Relaxed structures: P63mc AlN(0001)A on F-43m SiC(111)B

4 cells of AlN(0001)A on 4 of SiC(111)B, with [2-1-10] along [10-1]; the film is strained by −0.8% and −0.8% in the plane and +0.5% along its normal. The learned potential PET-MAD placed the film on the substrate, for up to three pairs of terminations. DFT then relaxed up to 6 Å on each side of the interface, with the rest of the substrate held and the rest of the film rigid, and the same atoms of each slab alone.

The interface (36 Al, 36 C, 36 N and 36 Si atoms), relaxed in r2SCAN+rVV10:
144
Lattice="6.1523 0 0 -3.0762 5.3281 0 0 0 57.6" pbc="T T F"
Si 0.001 0.042 6.879
Si -1.5 2.639 6.879
Si 1.499 2.637 6.877
C 3.075 3.548 7.12
C 1.515 0.898 7.162
C 4.641 0.9 7.165
C 0.001 3.517 7.163
Si 1.546 0.883 9.043
Si 4.609 0.883 9.045
Si 0 3.559 9.044
Si 3.076 3.551 9.13
C 0.001 1.776 9.699
C 3.077 1.772 9.68
C -1.536 4.441 9.68
C 1.535 4.441 9.68
Si 0 1.776 11.578
Si 3.076 1.776 11.578
Si -1.538 4.44 11.578
Si 1.538 4.44 11.578
C 0 0 12.206
C 3.076 0 12.206
C -1.538 2.664 12.206
C 1.538 2.664 12.206
Si 0 0 14.09
Si 3.076 0 14.09
Si -1.538 2.664 14.09
Si 1.538 2.664 14.09
C 1.538 0.888 14.718
C 4.614 0.888 14.718
C 0 3.552 14.718
C 3.076 3.552 14.718
Si 1.538 0.888 16.601
Si 4.614 0.888 16.601
Si 0 3.552 16.601
Si 3.076 3.552 16.601
C 0 1.776 17.229
C 3.076 1.776 17.229
C -1.538 4.44 17.229
C 1.538 4.44 17.229
Si 0 1.776 19.113
Si 3.076 1.776 19.113
Si -1.538 4.44 19.113
Si 1.538 4.44 19.113
C 0 0 19.741
C 3.076 0 19.741
C -1.538 2.664 19.741
C 1.538 2.664 19.741
Si 0 0 21.625
Si 3.076 0 21.625
Si -1.538 2.664 21.625
Si 1.538 2.664 21.625
C 1.538 0.888 22.253
C 4.614 0.888 22.253
C 0 3.552 22.253
C 3.076 3.552 22.253
Si 1.538 0.887 24.143
Si -0.002 3.553 24.143
Si 3.077 3.552 24.143
Si 4.614 0.888 24.155
C 0.008 1.78 24.767
C 3.068 1.78 24.768
C -1.538 4.44 24.752
C 1.538 4.431 24.767
Si -1.539 4.44 26.648
Si -0.011 1.771 26.665
Si 3.085 1.771 26.665
Si 1.537 4.451 26.665
C -3.074 5.326 27.25
C -0.004 5.326 27.25
C -1.539 2.667 27.25
C 1.537 2.664 27.346
Al 3.098 0.013 29.202
Al 6.128 0.013 29.202
Al 4.613 2.637 29.202
Si 1.537 2.664 29.216
N 4.613 0.888 29.889
N 1.537 0.975 29.857
N 0.074 3.508 29.856
N 3 3.509 29.857
Al 1.537 0.902 31.766
Al 4.613 0.888 31.752
Al 0.011 3.545 31.766
Al 3.063 3.545 31.766
N -1.539 2.67 32.357
N 1.537 2.664 32.388
N -3.072 5.325 32.357
N -0.006 5.325 32.357
Al 1.537 2.664 34.27
Al 4.613 2.665 34.255
Al -0.003 5.327 34.255
Al 3.076 5.327 34.255
N 1.537 0.888 34.863
N 4.613 0.888 34.863
N -0.001 3.552 34.863
N 3.075 3.552 34.863
Al 1.537 0.888 36.758
Al 4.613 0.888 36.758
Al -0.001 3.552 36.758
Al 3.075 3.552 36.758
N 3.075 0 37.36
N 6.151 0 37.36
N 1.537 2.664 37.36
N 4.613 2.664 37.36
Al 3.075 0 39.256
Al 6.151 0 39.256
Al 1.537 2.664 39.256
Al 4.613 2.664 39.256
N 1.537 0.888 39.858
N 4.613 0.888 39.858
N -0.001 3.552 39.858
N 3.075 3.552 39.858
Al 1.537 0.888 41.753
Al 4.613 0.888 41.753
Al -0.001 3.552 41.753
Al 3.075 3.552 41.753
N 3.075 0 42.356
N 6.151 0 42.356
N 1.537 2.664 42.356
N 4.613 2.664 42.356
Al 3.075 0 44.251
Al 6.151 0 44.251
Al 1.537 2.664 44.251
Al 4.613 2.664 44.251
N 1.537 0.888 44.853
N 4.613 0.888 44.853
N -0.001 3.552 44.853
N 3.075 3.552 44.853
Al 1.537 0.903 46.747
Al 4.614 0.887 46.727
Al 0.013 3.543 46.747
Al 3.062 3.542 46.747
N -1.538 2.674 47.295
N -3.068 5.322 47.295
N -0.009 5.322 47.295
N 1.537 2.663 47.498
Al 3.161 0.048 49.157
Al 6.068 0.048 49.157
Al 4.615 2.566 49.157
Al 1.538 2.662 49.522
N 4.613 0.887 49.691
N 1.538 0.765 49.925
N -0.103 3.612 49.925
N 3.182 3.611 49.924
Al -1.537 4.439 50.773

The strained slab of P63mc AlN(0001)A alone (36 Al and 36 N atoms), relaxed in r2SCAN+rVV10:
72
Lattice="6.1523 0 0 -3.0762 5.3281 0 0 0 34.56" pbc="T T F"
Al -1.541 2.707 6.706
Al -3.044 5.307 6.705
Al -0.041 5.305 6.706
N 4.61 0.888 6.935
N 1.534 0.868 6.959
N -0.02 3.561 6.959
N 3.089 3.562 6.959
Al 1.535 0.932 8.81
Al 0.036 3.529 8.809
Al 3.034 3.529 8.81
Al 4.611 0.888 8.925
N 4.611 2.665 9.441
N -0.005 5.327 9.441
N 3.074 5.327 9.441
N 1.535 2.664 9.496
Al -1.541 2.668 11.342
Al -3.075 5.325 11.342
Al -0.007 5.325 11.342
Al 1.535 2.664 11.356
N 1.535 0.888 11.955
N 4.612 0.888 11.955
N -0.003 3.552 11.955
N 3.073 3.552 11.955
Al 1.535 0.888 13.85
Al 4.612 0.888 13.85
Al -0.003 3.552 13.85
Al 3.074 3.552 13.85
N 3.073 0 14.453
N 6.15 0 14.453
N 1.535 2.664 14.453
N 4.612 2.664 14.453
Al 3.073 0 16.348
Al 6.15 0 16.348
Al 1.535 2.664 16.348
Al 4.612 2.664 16.348
N 1.535 0.888 16.951
N 4.612 0.888 16.951
N -0.003 3.552 16.951
N 3.073 3.552 16.951
Al 1.535 0.888 18.846
Al 4.612 0.888 18.846
Al -0.003 3.552 18.846
Al 3.074 3.552 18.846
N 3.073 0 19.448
N 6.15 0 19.448
N 1.535 2.664 19.448
N 4.612 2.664 19.448
Al 3.073 0 21.343
Al 6.15 0 21.343
Al 1.535 2.664 21.343
Al 4.612 2.664 21.343
N 1.535 0.888 21.946
N 4.612 0.888 21.946
N -0.003 3.552 21.946
N 3.073 3.552 21.946
Al 1.536 0.903 23.839
Al 4.612 0.887 23.82
Al 0.012 3.543 23.839
Al 3.061 3.542 23.84
N -1.539 2.674 24.387
N -3.07 5.322 24.387
N -0.011 5.322 24.387
N 1.536 2.663 24.59
Al 3.159 0.047 26.249
Al 6.066 0.048 26.249
Al 4.614 2.566 26.249
Al 1.537 2.662 26.615
N 4.612 0.887 26.783
N 1.537 0.765 27.017
N -0.104 3.612 27.018
N 3.181 3.611 27.017
Al -1.539 4.439 27.866

The interface (36 Al, 36 C, 36 N and 36 Si atoms), relaxed in r2SCAN+rVV10:
144
Lattice="6.1523 0 0 -3.0762 5.3281 0 0 0 57.6" pbc="T T F"
C 3.077 1.777 6.799
Si 0.002 3.551 7.442
Si 1.597 0.923 7.69
Si 4.556 0.923 7.692
Si 3.076 3.485 7.689
C 0 1.791 8.149
C -1.524 4.432 8.144
C 1.525 4.432 8.147
C 3.077 1.776 8.504
Si 0 1.783 10.122
Si -1.533 4.436 10.12
Si 1.532 4.436 10.121
Si 3.076 1.774 10.28
C 6.152 0 10.727
C -1.523 2.673 10.774
C 1.521 2.672 10.773
C -0.001 5.307 10.774
Si 0 0 12.661
Si 3.076 0 12.661
Si -1.538 2.664 12.661
Si 1.538 2.664 12.661
C 1.538 0.888 13.289
C 4.614 0.888 13.289
C 0 3.552 13.289
C 3.076 3.552 13.289
Si 1.538 0.888 15.173
Si 4.614 0.888 15.173
Si 0 3.552 15.173
Si 3.076 3.552 15.173
C 0 1.776 15.801
C 3.076 1.776 15.801
C -1.538 4.44 15.801
C 1.538 4.44 15.801
Si 0 1.776 17.685
Si 3.076 1.776 17.685
Si -1.538 4.44 17.685
Si 1.538 4.44 17.685
C 0 0 18.313
C 3.076 0 18.313
C -1.538 2.664 18.313
C 1.538 2.664 18.313
Si 0 0 20.196
Si 3.076 0 20.196
Si -1.538 2.664 20.196
Si 1.538 2.664 20.196
C 1.538 0.888 20.824
C 4.614 0.888 20.824
C 0 3.552 20.824
C 3.076 3.552 20.824
Si 1.538 0.888 22.708
Si 4.614 0.888 22.708
Si 0 3.552 22.708
Si 3.076 3.552 22.708
C 0 1.777 23.32
C 3.076 1.776 23.335
C -1.537 4.439 23.321
C 1.537 4.439 23.321
Si -0.001 1.772 25.214
Si 3.076 1.776 25.235
Si -1.542 4.441 25.215
Si 1.541 4.442 25.215
C 6.152 0 25.821
C -1.527 2.671 25.844
C 1.525 2.67 25.844
C -0.001 5.314 25.844
Si 3.075 0.025 27.733
Si 6.151 0 27.723
Si 1.559 2.651 27.733
Si 4.591 2.651 27.733
C 1.53 0.884 28.327
C 4.62 0.884 28.327
N -0.001 3.552 28.317
C 3.075 3.56 28.327
Al 1.53 0.884 30.334
Al 4.619 0.884 30.334
Al -0.002 3.552 30.343
Al 3.074 3.559 30.334
N -1.533 2.668 30.941
N 1.53 2.668 30.941
N -0.002 5.32 30.941
N 6.151 0 30.965
Al 6.151 0 32.844
Al -1.538 2.664 32.838
Al 1.535 2.664 32.838
Al -0.002 5.326 32.838
N 1.539 0.889 33.446
N 4.611 0.889 33.446
N 3.075 3.549 33.446
N -0.002 3.552 33.448
Al 1.536 0.887 35.34
Al 4.613 0.887 35.34
Al -0.002 3.551 35.34
Al 3.075 3.551 35.34
N 1.536 2.663 35.943
N 4.613 2.663 35.943
N -0.002 5.327 35.943
N 3.075 5.327 35.943
Al 1.536 2.663 37.838
Al 4.613 2.663 37.838
Al -0.002 5.327 37.838
Al 3.075 5.327 37.838
N 1.537 0.887 38.44
N 4.613 0.887 38.44
N -0.002 3.551 38.44
N 3.075 3.551 38.44
Al 1.536 0.887 40.335
Al 4.613 0.887 40.335
Al -0.002 3.551 40.335
Al 3.075 3.551 40.335
N 1.536 2.663 40.938
N 4.613 2.663 40.938
N -0.002 5.327 40.938
N 3.075 5.327 40.938
Al 1.536 2.663 42.833
Al 4.613 2.663 42.833
Al -0.002 5.327 42.833
Al 3.075 5.327 42.833
N 1.537 0.887 43.436
N 4.613 0.887 43.436
N -0.002 3.551 43.436
N 3.075 3.551 43.436
Al 1.536 0.887 45.331
Al 4.613 0.887 45.331
Al -0.002 3.551 45.331
Al 3.075 3.551 45.331
N 1.536 2.663 45.933
N 4.613 2.663 45.933
N -0.002 5.327 45.933
N 3.075 5.327 45.933
Al 1.559 2.676 47.828
Al 4.588 2.676 47.829
Al -0.003 5.325 47.804
Al 3.074 5.3 47.829
N 1.557 0.875 48.417
N 4.591 0.874 48.414
N -0.002 3.573 48.417
N 3.074 3.551 48.389
Al 1.328 1.007 50.273
Al 4.818 1.004 50.27
Al -0.005 3.311 50.272
Al 3.074 3.551 50.359
N 1.558 2.678 50.821
N 4.586 2.673 50.82
N 3.074 5.299 50.818

The strained slab of P63mc AlN(0001)A alone (36 Al and 36 N atoms), relaxed in r2SCAN+rVV10:
72
Lattice="6.1523 0 0 -3.0762 5.3281 0 0 0 35.84" pbc="T T F"
N 1.536 4.439 7.056
Al 4.612 0.676 8.134
Al 0.181 3.657 8.133
Al 2.891 3.656 8.134
N 4.613 2.663 8.511
Al 1.536 0.887 8.805
N 0.013 0.008 9.003
N 3.058 0.008 9.003
N 1.536 2.645 9.003
Al 4.612 2.663 10.627
Al 1.536 2.69 10.861
Al 0.021 5.314 10.861
Al 3.051 5.314 10.861
N 1.536 0.887 11.415
N 4.612 0.919 11.403
N -0.03 3.535 11.403
N 3.101 3.536 11.403
Al 1.536 0.887 13.302
Al 4.612 0.887 13.302
Al -0.002 3.551 13.302
Al 3.074 3.551 13.302
N 1.536 2.663 13.905
N 4.612 2.663 13.905
N -0.002 5.327 13.905
N 3.074 5.327 13.905
Al 1.536 2.663 15.8
Al 4.612 2.663 15.8
Al -0.002 5.327 15.8
Al 3.074 5.327 15.8
N 1.536 0.887 16.402
N 4.612 0.887 16.402
N -0.002 3.551 16.402
N 3.074 3.551 16.402
Al 1.536 0.887 18.298
Al 4.612 0.887 18.298
Al -0.002 3.551 18.298
Al 3.074 3.551 18.298
N 1.536 2.663 18.9
N 4.612 2.663 18.9
N -0.002 5.327 18.9
N 3.074 5.327 18.9
Al 1.536 2.663 20.795
Al 4.612 2.663 20.795
Al -0.002 5.327 20.795
Al 3.074 5.327 20.795
N 1.536 0.887 21.398
N 4.612 0.887 21.398
N -0.002 3.551 21.398
N 3.074 3.551 21.398
Al 1.536 0.887 23.293
Al 4.612 0.887 23.293
Al -0.002 3.551 23.293
Al 3.074 3.551 23.293
N 1.536 2.663 23.895
N 4.612 2.663 23.895
N -0.002 5.327 23.895
N 3.074 5.327 23.895
Al 1.558 2.676 25.791
Al 4.587 2.676 25.791
Al -0.004 5.325 25.766
Al 3.074 5.3 25.791
N 1.556 0.875 26.379
N 4.59 0.874 26.376
N -0.003 3.573 26.379
N 3.074 3.551 26.351
Al 1.327 1.007 28.235
Al 4.818 1.004 28.233
Al -0.005 3.311 28.235
Al 3.073 3.551 28.321
N 1.557 2.678 28.784
N 4.586 2.673 28.782
N 3.073 5.299 28.78
